Relaxed surfaces of Ag4TeSe5 (I4/m)

Miller indices refer to the conventional cell with roughly a = 9.0 Å, c = 5.6 Å. A slab's termination, or an adsorbate's site, needn't be the most stable one. Unless it was free, the lattice is the bulk crystal's, which may come from another functional.

A (001) slab (16 Ag, 20 Se and 4 Te atoms), relaxed in r2SCAN:
40
Lattice="8.8748 0 0 0 8.8748 0 0 0 22.7334" pbc="T T F"
Te 4.437 4.437 6.945
Se 3.633 1.732 7.25
Se 7.143 3.633 7.25
Se 1.732 5.241 7.25
Se 5.241 7.143 7.25
Se 0 0 7.434
Ag 6.233 0.962 7.363
Ag 0.962 2.642 7.363
Ag 7.913 6.233 7.363
Ag 2.642 7.913 7.363
Se 4.437 4.437 9.712
Ag 3.522 1.82 9.878
Ag 7.055 3.522 9.878
Ag 1.82 5.353 9.878
Ag 5.353 7.055 9.878
Te 0 0 10.1
Se 6.231 0.772 10.205
Se 0.772 2.644 10.205
Se 8.103 6.231 10.205
Se 2.644 8.103 10.205
Se 3.665 1.793 12.528
Se 7.082 3.665 12.528
Se 1.793 5.209 12.528
Se 5.209 7.082 12.528
Te 4.437 4.437 12.633
Ag 6.257 0.916 12.856
Ag 0.916 2.617 12.856
Ag 7.959 6.257 12.856
Ag 2.617 7.959 12.856
Se 0 0 13.021
Se 4.437 4.437 15.299
Ag 3.475 1.795 15.371
Ag 7.08 3.475 15.371
Ag 1.795 5.399 15.371
Ag 5.399 7.08 15.371
Se 6.17 0.804 15.483
Se 0.804 2.705 15.483
Se 8.071 6.17 15.483
Se 2.705 8.071 15.483
Te 0 0 15.788

A (001) slab with H added as an adsorbate (16 Ag, 1 H, 20 Se and 4 Te atoms), relaxed in r2SCAN with the first 20 atoms held:
41
Lattice="8.8748 0 0 0 8.8748 0 0 0 22.7334" pbc="T T F"
Te 4.437 4.437 5.695
Se 3.633 1.732 6
Se 7.143 3.633 6
Se 1.732 5.241 6
Se 5.241 7.143 6
Ag 6.233 0.962 6.113
Ag 0.962 2.642 6.113
Ag 7.913 6.233 6.113
Ag 2.642 7.913 6.113
Se 0 0 6.184
Se 4.437 4.437 8.462
Ag 3.522 1.82 8.628
Ag 7.055 3.522 8.628
Ag 1.82 5.353 8.628
Ag 5.353 7.055 8.628
Te 0 0 8.85
Se 6.231 0.772 8.955
Se 0.772 2.644 8.955
Se 8.103 6.231 8.955
Se 2.644 8.103 8.955
Se 7.085 3.683 11.244
Se 5.18 7.16 11.246
Se 3.659 1.845 11.276
Te 4.42 4.456 11.34
Se 1.772 5.195 11.3
Ag 6.234 0.958 11.613
Ag 0.903 2.639 11.627
Ag 7.937 6.277 11.582
Ag 2.616 7.977 11.597
Se 0.026 8.869 11.741
Ag 1.725 5.529 14.124
Ag 5.397 7.078 14.123
Ag 3.389 1.787 14.201
Ag 6.916 3.588 14.192
Se 7.896 6.072 14.174
Se 2.926 8.064 14.179
Se 6.281 0.957 14.273
Se 0.705 2.644 14.279
Te 8.78 0.154 14.542
Se 4.169 4.285 14.727
H 4.13 4.222 16.202

A (001) slab with H added as an adsorbate (16 Ag, 1 H, 20 Se and 4 Te atoms), relaxed in r2SCAN with the first 20 atoms held:
41
Lattice="8.8748 0 0 0 8.8748 0 0 0 22.7334" pbc="T T F"
Te 4.437 4.437 5.695
Se 3.633 1.732 6
Se 7.143 3.633 6
Se 1.732 5.241 6
Se 5.241 7.143 6
Ag 6.233 0.962 6.113
Ag 0.962 2.642 6.113
Ag 7.913 6.233 6.113
Ag 2.642 7.913 6.113
Se 0 0 6.184
Se 4.437 4.437 8.462
Ag 3.522 1.82 8.628
Ag 7.055 3.522 8.628
Ag 1.82 5.353 8.628
Ag 5.353 7.055 8.628
Te 0 0 8.85
Se 6.231 0.772 8.955
Se 0.772 2.644 8.955
Se 8.103 6.231 8.955
Se 2.644 8.103 8.955
Se 3.688 1.846 11.259
Se 7.132 3.634 11.292
Se 1.899 5.498 11.265
Se 5.257 7.093 11.279
Te 4.553 4.479 11.411
Ag 6.253 0.908 11.63
Ag 0.919 2.29 11.591
H 1.398 4.092 11.561
Ag 7.964 6.155 11.645
Ag 2.731 8.174 11.688
Se 8.776 8.727 11.855
Ag 7.14 3.288 14.112
Se 4.576 4.498 14.079
Ag 5.456 7.035 14.149
Se 5.965 0.745 14.248
Ag 3.458 1.716 14.179
Se 0.925 2.721 14.177
Ag 1.884 5.275 14.24
Se 8.16 6.118 14.339
Se 2.578 7.938 14.368
Te 0.031 8.67 14.567

A (001) slab (16 Ag, 20 Se and 4 Te atoms), relaxed in r2SCAN with the first 20 atoms held:
40
Lattice="8.8748 0 0 0 8.8748 0 0 0 22.7334" pbc="T T F"
Te 4.437 4.437 5.695
Se 3.633 1.732 6
Se 7.143 3.633 6
Se 1.732 5.241 6
Se 5.241 7.143 6
Ag 6.233 0.962 6.113
Ag 0.962 2.642 6.113
Ag 7.913 6.233 6.113
Ag 2.642 7.913 6.113
Se 0 0 6.184
Se 4.437 4.437 8.462
Ag 3.522 1.82 8.628
Ag 7.055 3.522 8.628
Ag 1.82 5.353 8.628
Ag 5.353 7.055 8.628
Te 0 0 8.85
Se 6.231 0.772 8.955
Se 0.772 2.644 8.955
Se 8.103 6.231 8.955
Se 2.644 8.103 8.955
Se 3.669 1.82 11.268
Se 7.071 3.673 11.265
Se 1.782 5.201 11.276
Se 5.199 7.109 11.265
Te 4.43 4.449 11.38
Ag 6.252 0.934 11.611
Ag 0.911 2.634 11.612
Ag 7.948 6.275 11.597
Ag 2.622 7.972 11.604
Se 0.026 0.002 11.767
Se 4.355 4.427 14.04
Ag 3.436 1.857 14.1
Ag 1.759 5.543 14.059
Ag 5.41 7.141 14.132
Ag 7.036 3.559 14.163
Se 7.992 6.138 14.211
Se 2.848 8.137 14.213
Se 6.286 0.896 14.265
Se 0.747 2.68 14.261
Te 8.855 0.101 14.543

A (001) slab with O2H added as an adsorbate (16 Ag, 1 H, 2 O, 20 Se and 4 Te atoms), relaxed in r2SCAN with the first 20 atoms held:
43
Lattice="8.8748 0 0 0 8.8748 0 0 0 22.7334" pbc="T T F"
Te 4.437 4.437 5.695
Se 3.633 1.732 6
Se 7.143 3.633 6
Se 1.732 5.241 6
Se 5.241 7.143 6
Ag 6.233 0.962 6.113
Ag 0.962 2.642 6.113
Ag 7.913 6.233 6.113
Ag 2.642 7.913 6.113
Se 0 0 6.184
Se 4.437 4.437 8.462
Ag 3.522 1.82 8.628
Ag 7.055 3.522 8.628
Ag 1.82 5.353 8.628
Ag 5.353 7.055 8.628
Te 0 0 8.85
Se 6.231 0.772 8.955
Se 0.772 2.644 8.955
Se 8.103 6.231 8.955
Se 2.644 8.103 8.955
Se 3.718 1.769 11.282
Se 7.059 3.71 11.251
Se 1.754 5.168 11.261
Se 5.166 7.073 11.26
Te 4.432 4.429 11.37
Ag 6.276 0.925 11.632
Ag 0.901 2.627 11.65
Ag 7.932 6.287 11.638
Ag 2.592 7.941 11.624
Se 0.009 0.044 11.703
Ag 3.119 1.743 13.978
Se 4.475 4.287 14.024
Ag 6.989 3.406 14.086
Ag 1.646 5.49 14.128
Ag 5.204 7.007 14.23
Se 2.738 7.92 14.246
Se 6.106 0.757 14.278
Se 0.71 3.031 14.259
Se 7.804 6.325 14.315
Te 8.562 8.823 14.631
O 8.391 8.724 16.673
O 7.184 8.097 17.127
H 7.491 7.188 17.264

A (001) slab with O2H added as an adsorbate (16 Ag, 1 H, 2 O, 20 Se and 4 Te atoms), relaxed in r2SCAN with the first 20 atoms held:
43
Lattice="8.8748 0 0 0 8.8748 0 0 0 22.7334" pbc="T T F"
Te 4.437 4.437 5.695
Se 3.633 1.732 6
Se 7.143 3.633 6
Se 1.732 5.241 6
Se 5.241 7.143 6
Ag 6.233 0.962 6.113
Ag 0.962 2.642 6.113
Ag 7.913 6.233 6.113
Ag 2.642 7.913 6.113
Se 0 0 6.184
Se 4.437 4.437 8.462
Ag 3.522 1.82 8.628
Ag 7.055 3.522 8.628
Ag 1.82 5.353 8.628
Ag 5.353 7.055 8.628
Te 0 0 8.85
Se 6.231 0.772 8.955
Se 0.772 2.644 8.955
Se 8.103 6.231 8.955
Se 2.644 8.103 8.955
Se 1.739 5.164 11.241
Se 5.184 7.083 11.241
Se 3.683 1.768 11.312
Se 7.048 3.675 11.254
Te 4.417 4.43 11.387
Ag 6.242 0.909 11.638
Ag 0.895 2.603 11.593
Ag 7.925 6.25 11.607
Ag 2.592 7.926 11.584
Se 0.003 0.015 11.751
Ag 3.297 1.666 14.072
Ag 6.998 3.384 14.057
Ag 1.765 5.33 14.139
Se 0.708 2.854 14.179
Ag 5.334 6.937 14.194
Se 2.769 7.86 14.177
Se 6.242 0.673 14.314
Se 4.474 4.251 14.331
Se 7.99 6.257 14.255
Te 8.781 8.788 14.559
O 4.417 3.919 16.24
O 4.037 2.545 16.432
H 4.903 2.103 16.467
